Relaxed point defects in Sc2O3 (Pna21)

Each is one defect in a periodic cell, named by the atoms that it adds and removes. Nearby atoms may have rearranged, and its site needn't be the most stable one. Unless it was free, the lattice is the bulk crystal's, which may come from another functional.

One interstitial F atom (FO48Sc32, charge -1), relaxed in r2SCAN:
81
Lattice="5.4059 9.1731 0 5.4059 -9.1731 0 5.4059 0 -9.9382" pbc="T T T"
Sc 9.094 -4.907 -9.933
Sc 11.84 6.071 -9.891
O 10.817 -7.476 -8.862
O 8.031 -0.23 -8.798
O 8.225 -3.055 -8.747
O 13.598 -2.985 -8.743
O 10.899 -1.593 -8.745
O 13.391 -0.155 -8.735
O 10.689 4.759 -8.689
O 10.884 7.661 -8.718
O 10.759 -4.472 -8.648
O 10.963 1.534 -8.572
O 8.336 2.98 -8.586
O 13.664 2.984 -8.536
Sc 9.11 -7.871 -7.999
Sc 6.455 3.131 -7.979
Sc 11.784 3.228 -8.029
Sc 9.082 1.252 -7.946
Sc 9.795 -3.149 -7.222
Sc 12.49 -1.399 -7.218
Sc 9.791 6.036 -7.215
Sc 7.06 -1.278 -7.109
F 7.005 1.098 -7.076
O 6.27 -3.037 -6.405
O 8.965 -1.415 -6.403
O 8.967 7.701 -6.355
O 11.637 -3.001 -6.32
O 9.049 -7.713 -5.991
O 11.707 3.131 -6.031
O 6.243 3.207 -5.971
O 8.987 -4.467 -5.916
O 11.723 -0.059 -5.916
O 9.148 1.504 -5.94
O 8.975 4.7 -5.929
O 6.375 -0.449 -5.317
Sc 7.143 -4.251 -5.078
Sc 9.889 -0.278 -5.016
Sc 7.154 1.466 -4.986
Sc 7.122 4.914 -5.049
Sc 9.84 -6.035 -4.926
Sc 4.392 -0.356 -4.92
Sc 12.548 1.506 -4.941
Sc 9.846 3.146 -4.941
O 8.06 3.029 -3.769
O 8.079 -6.144 -3.741
O 5.568 -4.714 -3.739
O 7.856 -2.911 -3.69
O 2.798 0.183 -3.683
O 8.308 0.21 -3.688
O 5.375 1.612 -3.725
O 10.827 1.627 -3.715
O 5.513 4.468 -3.687
O 10.585 -1.627 -3.63
O 7.845 6.174 -3.604
O 4.995 -1.678 -3.448
Sc 6.945 -1.241 -3.216
Sc 4.269 -3.407 -2.95
Sc 9.696 -3.267 -3.032
Sc 7.035 7.859 -3.04
Sc 6.444 -6.006 -2.247
Sc 3.748 1.446 -2.209
Sc 9.156 1.437 -2.226
Sc 6.458 3.192 -2.232
O 4.562 -6.018 -1.431
O 1.896 1.536 -1.343
O 7.312 1.558 -1.331
O 4.617 3.072 -1.328
O 1.849 -1.508 -1.074
O 7.243 -1.464 -1.132
O 10.007 0.018 -1.073
O 7.307 -4.634 -1.021
O 4.564 -3.17 -0.996
O 4.578 0.054 -1.022
O 7.29 4.531 -0.958
O 4.565 6.063 -1.05
Sc 9.095 -1.465 -0.054
Sc 0.964 0.278 -0.087
Sc 6.369 0.287 -0.103
Sc 3.675 4.291 -0.054
Sc 6.428 -3.123 -0.004
Sc 3.727 -1.496 -0.026

One interstitial F atom (FO48Sc32, charge +1), loosely relaxed in r2SCAN:
81
Lattice="5.4059 9.1731 0 5.4059 -9.1731 0 5.4059 0 -9.9382" pbc="T T T"
Sc 11.805 6.11 -9.861
Sc 6.406 0.296 -9.8
O 13.563 -2.987 -8.757
O 10.898 -1.538 -8.796
O 13.45 -0.119 -8.757
O 10.714 -4.4 -8.69
O 8.155 -2.938 -8.66
O 8.066 -0.121 -8.652
O 11.082 1.682 -8.668
O 10.887 7.703 -8.707
O 10.629 4.827 -8.605
O 8.468 -6.193 -8.47
O 5.673 1.653 -8.494
O 8.34 3.002 -8.543
Sc 11.95 3.367 -8.167
Sc 9.253 1.344 -7.989
Sc 9.219 -7.898 -7.917
Sc 6.498 3.359 -7.925
Sc 12.449 -1.36 -7.268
Sc 9.748 -3.153 -7.208
Sc 7.096 -1.421 -7.16
Sc 9.751 6.035 -7.137
O 11.613 -2.987 -6.366
O 8.892 7.724 -6.376
O 6.203 -3.027 -6.291
O 8.929 -1.508 -6.315
O 11.608 0.055 -6.11
O 11.676 3.162 -6.105
O 9.034 -7.672 -5.956
O 8.958 1.533 -6.006
O 8.974 -4.48 -5.906
O 6.217 -0.08 -5.883
O 6.333 3.217 -5.909
O 8.927 4.77 -5.76
Sc 9.858 -0.264 -5.068
Sc 12.558 1.504 -5.053
Sc 7.149 -4.26 -5.013
Sc 4.361 -0.346 -4.985
Sc 7.07 1.446 -4.976
Sc 9.907 3.152 -5.046
Sc 7.034 5.07 -4.988
Sc 9.819 -6.009 -4.887
O 8.031 -6.137 -3.765
O 5.523 -4.775 -3.692
O 10.607 -1.527 -3.655
O 2.765 0.197 -3.735
O 8.207 0.188 -3.738
O 10.846 1.434 -3.744
O 5.379 1.622 -3.694
O 5.494 4.498 -3.655
O 7.875 -2.945 -3.614
O 5.114 -1.682 -3.634
O 8.279 2.828 -3.628
F 7.753 6.588 -3.623
O 8.074 4.207 -3.176
Sc 4.214 -3.349 -3.069
Sc 6.982 -1.289 -3.085
Sc 9.755 -3.168 -3.027
Sc 6.602 8.669 -2.659
Sc 6.455 -6.033 -2.232
Sc 9.164 1.339 -2.189
Sc 3.764 1.406 -2.248
Sc 6.398 3.199 -2.091
O 1.816 1.322 -1.458
O 4.627 -6.214 -1.314
O 7.325 1.528 -1.34
O 4.536 3.058 -1.321
O 4.487 -3.176 -1.086
O 7.282 -1.469 -1.102
O 10.184 -0.075 -1.137
O 7.254 -4.703 -0.952
O 1.845 -1.473 -1.004
O 4.584 0.054 -1.021
O 4.572 6.064 -1.033
O 7.134 4.323 -0.541
Sc 6.384 0.293 -0.08
Sc 3.728 -4.966 -0.043
Sc 6.397 -3.106 -0.036
Sc 3.697 -1.472 -0.02
Sc 9.114 -1.472 -0.008
Sc 3.668 4.328 -0.023

One interstitial F atom (FO48Sc32, charge +3), loosely relaxed in r2SCAN:
81
Lattice="5.4059 9.1731 0 5.4059 -9.1731 0 5.4059 0 -9.9382" pbc="T T T"
Sc 9.163 4.234 -9.783
O 8.249 -3.08 -8.775
O 8.061 -0.208 -8.767
O 13.483 -0.227 -8.753
O 10.924 7.609 -8.846
O 11.047 -7.669 -8.747
O 10.81 -4.47 -8.721
O 13.642 -3.089 -8.734
O 10.936 -1.665 -8.722
O 8.488 -6.299 -8.623
O 11.163 1.573 -8.606
O 8.335 2.857 -8.591
O 10.797 4.703 -8.609
Sc 9.288 1.219 -8.082
Sc 6.463 3.155 -8.06
Sc 9.262 -7.99 -7.98
Sc 12.045 3.239 -8.028
Sc 9.734 -3.195 -7.317
Sc 7.088 -1.384 -7.257
Sc 12.551 -1.368 -7.268
Sc 9.831 6.008 -7.16
O 8.976 -1.521 -6.412
O 8.955 7.679 -6.371
F 11.661 -3.064 -6.283
O 6.256 -2.986 -6.336
O 8.95 -4.571 -6.114
O 6.22 0.021 -6.114
O 9.039 1.469 -6.102
O 6.29 3.154 -6.072
O 8.965 -7.713 -6.017
O 11.76 3.093 -6.048
O 8.944 4.674 -5.96
O 11.722 -0.189 -5.839
Sc 9.852 -6.053 -5.069
Sc 7.199 -4.236 -5.105
Sc 9.798 -0.24 -5.145
Sc 7.098 1.476 -5.054
Sc 9.918 3.143 -5.086
Sc 4.507 -0.302 -5.03
Sc 12.558 1.448 -4.961
Sc 7.201 4.757 -4.913
O 8.207 0.216 -3.876
O 5.583 -4.736 -3.789
O 5.368 1.575 -3.825
O 10.783 1.671 -3.808
O 8.061 3.056 -3.806
O 8.166 -6.012 -3.72
O 8.032 -3.031 -3.672
O 2.884 0.154 -3.72
O 5.474 4.426 -3.723
O 7.956 6.172 -3.67
O 5.33 -1.582 -3.639
O 10.523 -1.233 -3.328
Sc 4.454 -3.259 -3.101
Sc 7.23 -1.35 -3.062
Sc 7.161 7.832 -3.067
Sc 9.189 -4.275 -2.62
Sc 9.071 1.615 -2.453
Sc 6.446 -6.054 -2.285
O 9.658 -1.091 -2.226
Sc 3.807 1.374 -2.246
Sc 6.425 3.174 -2.249
O 7.304 1.5 -1.467
O 4.64 -6.149 -1.394
O 1.927 1.48 -1.437
O 4.537 3.148 -1.431
O 10.02 0.019 -1.315
O 7.492 -4.628 -1.161
O 4.634 -3.166 -1.098
O 1.917 -1.533 -1.11
O 7.29 -1.521 -1.051
O 7.317 4.423 -0.955
O 4.592 5.862 -0.983
O 4.611 0.084 -0.933
Sc 3.737 -4.945 -0.08
Sc 1.123 0.234 -0.11
Sc 6.476 0.282 -0.129
Sc 6.457 -3.175 -0.049
Sc 9.149 -1.662 -0.011
Sc 3.786 -1.535 -0.046
Sc 6.45 5.985 -0.031

One interstitial F atom (FO48Sc32, atomic moments summing to 0.9 μB), loosely relaxed in r2SCAN:
81
Lattice="5.4059 9.1731 0 5.4059 -9.1731 0 5.4059 0 -9.9382" pbc="T T T"
Sc 11.815 6.106 -9.862
Sc 6.411 0.298 -9.795
O 10.9 -1.546 -8.778
O 13.451 -0.121 -8.766
O 10.722 -4.415 -8.688
O 13.567 -2.983 -8.748
O 8.162 -2.947 -8.668
O 11.096 1.686 -8.665
O 10.908 7.711 -8.734
O 8.065 -0.128 -8.642
O 8.345 2.995 -8.559
O 10.614 4.836 -8.6
O 8.493 -6.214 -8.455
O 5.683 1.647 -8.491
Sc 11.966 3.377 -8.188
Sc 9.263 1.344 -7.998
Sc 9.232 -7.925 -7.903
Sc 6.509 3.353 -7.908
Sc 12.46 -1.392 -7.254
Sc 9.761 -3.178 -7.197
Sc 7.085 -1.424 -7.145
Sc 9.741 6.006 -7.127
O 8.935 7.75 -6.444
O 6.195 -3.038 -6.286
O 11.628 -3.027 -6.349
O 8.927 -1.544 -6.308
O 11.616 0.031 -6.109
O 11.638 3.154 -6.099
O 9.011 -7.683 -5.955
O 8.965 1.483 -6.023
O 8.944 -4.512 -5.938
O 6.197 -0.102 -5.885
O 6.314 3.182 -5.916
O 8.911 4.719 -5.786
Sc 9.863 -0.3 -5.078
Sc 12.538 1.516 -5.07
Sc 7.125 -4.303 -5.017
Sc 4.335 -0.364 -4.966
Sc 9.83 3.119 -4.986
Sc 9.817 -6.022 -4.904
Sc 7.076 1.432 -4.948
Sc 7.078 5.048 -4.908
F 7.944 6.782 -3.997
O 8.003 -6.121 -3.78
O 5.487 -4.767 -3.681
O 10.65 -1.558 -3.659
O 8.227 0.097 -3.749
O 2.749 0.25 -3.715
O 10.846 1.403 -3.727
O 5.355 1.605 -3.707
O 8.19 2.724 -3.688
O 5.46 4.483 -3.683
O 7.881 -2.994 -3.614
O 5.137 -1.629 -3.599
Sc 4.197 -3.308 -3.056
Sc 7.003 -1.33 -3.079
Sc 9.761 -3.18 -3.028
O 7.947 4.627 -2.913
Sc 11.964 -0.419 -2.654
Sc 6.448 -6.02 -2.226
Sc 3.789 1.431 -2.243
Sc 9.121 1.369 -2.244
Sc 6.496 3.241 -2.136
O 1.821 1.354 -1.436
O 4.567 3.089 -1.352
O 4.621 -6.214 -1.314
O 7.317 1.518 -1.348
O 10.185 -0.057 -1.155
O 4.509 -3.159 -1.058
O 7.285 -1.476 -1.089
O 7.262 -4.694 -0.956
O 1.855 -1.482 -1.043
O 4.571 0.079 -0.981
O 4.582 6.068 -1.035
O 7.098 4.25 -0.409
Sc 6.389 0.298 -0.076
Sc 3.723 -4.967 -0.042
Sc 6.404 -3.107 -0.019
Sc 3.698 -1.474 -0.012
Sc 9.122 -1.464 -0.012
Sc 3.687 4.318 -0.042

One interstitial F atom (FO48Sc32, charge +2, atomic moments summing to 0.9 μB), loosely relaxed in r2SCAN:
81
Lattice="5.4059 9.1731 0 5.4059 -9.1731 0 5.4059 0 -9.9382" pbc="T T T"
Sc 14.524 -1.475 -9.929
Sc 11.817 6.141 -9.905
Sc 6.415 0.308 -9.777
O 10.91 -1.52 -8.799
O 10.713 -4.4 -8.695
O 8.158 -2.971 -8.705
O 13.593 -3.012 -8.748
O 13.464 -0.114 -8.737
O 10.704 4.798 -8.671
O 10.898 7.692 -8.715
O 8.063 -0.128 -8.637
O 11.084 1.675 -8.63
O 8.391 -6.154 -8.547
O 5.654 1.68 -8.503
O 8.363 3.007 -8.526
Sc 9.252 1.335 -7.967
Sc 11.92 3.347 -8.033
Sc 9.19 -7.841 -7.948
Sc 6.513 3.37 -7.928
Sc 12.442 -1.35 -7.259
Sc 9.718 -3.171 -7.219
Sc 7.077 -1.444 -7.162
Sc 9.745 5.999 -7.156
O 11.59 -2.995 -6.397
O 8.875 7.647 -6.354
O 6.197 -3.071 -6.308
O 8.911 -1.528 -6.316
O 11.594 0.049 -6.097
O 9.01 -7.689 -5.975
O 8.95 1.532 -5.978
O 11.668 3.14 -6.035
O 8.944 -4.512 -5.932
O 6.19 -0.094 -5.906
O 6.327 3.205 -5.914
O 8.905 4.712 -5.784
Sc 9.843 -0.285 -5.069
Sc 7.149 -4.248 -4.985
Sc 4.337 -0.375 -5.006
Sc 7.045 1.417 -5.004
Sc 12.555 1.476 -5.025
Sc 9.915 3.137 -5.023
Sc 7.007 5.087 -5.03
Sc 9.805 -6.021 -4.904
O 8.033 -6.152 -3.754
O 5.515 -4.766 -3.682
O 10.621 -1.538 -3.658
O 2.753 0.173 -3.724
O 8.202 0.202 -3.731
O 10.837 1.418 -3.708
O 5.377 1.634 -3.69
O 5.489 4.492 -3.682
F 7.798 6.523 -3.671
O 7.882 -2.934 -3.605
O 5.134 -1.658 -3.632
O 8.249 2.823 -3.586
O 8.098 4.175 -3.221
Sc 4.246 -3.306 -3.059
Sc 6.994 -1.273 -3.058
Sc 9.761 -3.171 -3.021
Sc 11.96 -0.46 -2.634
Sc 6.463 -6.023 -2.22
Sc 9.173 1.324 -2.158
Sc 3.74 1.38 -2.248
Sc 6.307 3.127 -2.16
O 1.809 1.338 -1.441
O 4.619 -6.203 -1.326
O 7.317 1.542 -1.34
O 4.522 3.039 -1.318
O 4.523 -3.148 -1.085
O 7.295 -1.457 -1.08
O 10.194 -0.077 -1.129
O 1.857 -1.448 -1.015
O 4.595 0.061 -1.017
O 4.567 6.067 -1.032
O 7.257 -4.699 -0.939
O 7.224 4.454 -0.868
Sc 3.749 -4.933 -0.064
Sc 6.381 0.297 -0.059
Sc 6.408 -3.098 -0.024
Sc 3.708 -1.458 -0.02
Sc 3.669 4.324 -0.025
